Relaxed surfaces of MgZrO3 (R-3)

Miller indices refer to the conventional cell with roughly a = 5.4 Å, c = 14.1 Å. A slab's termination, or an adsorbate's site, needn't be the most stable one. Unless it was free, the lattice is the bulk crystal's, which may come from another functional.

A (11-20) slab (6 Mg, 18 O and 6 Zr atoms), relaxed in r2SCAN with the first 17 atoms held:
30
Lattice="5.626 0 0 0.5668 7.7327 0 0 0 22.4732" pbc="T T F"
O 0.178 2.024 6.389
O 2.355 6.929 6.594
O 3.811 4.632 6.655
Zr 4.278 6.461 7.214
Zr 1.495 1.068 7.332
Mg 4.28 2.809 7.345
Mg 1.964 4.955 7.496
O 3.664 0.785 7.822
O 2.167 3.027 8.172
O 5.914 5.765 8.268
O 3.243 5.935 8.985
O 0.837 0.767 9.216
O 4.982 3.079 9.292
Mg 4.464 1.036 9.783
Zr 1.384 2.732 10.022
Zr 4.808 5.001 9.951
Mg 1.728 6.696 10.19
O 1.246 4.689 10.662
O 5.373 6.966 10.732
O 2.891 1.749 10.905
O 5.71 1.851 11.595
O 2.704 6.886 11.899
O 4.254 4.733 12.016
Mg 3.99 2.606 12.427
Mg 2.217 4.889 12.409
Zr 4.762 6.887 12.619
Zr 1.544 1.041 12.795
O 2.102 3.069 13.116
O 3.491 0.828 13.419
O 0.823 7.298 13.567
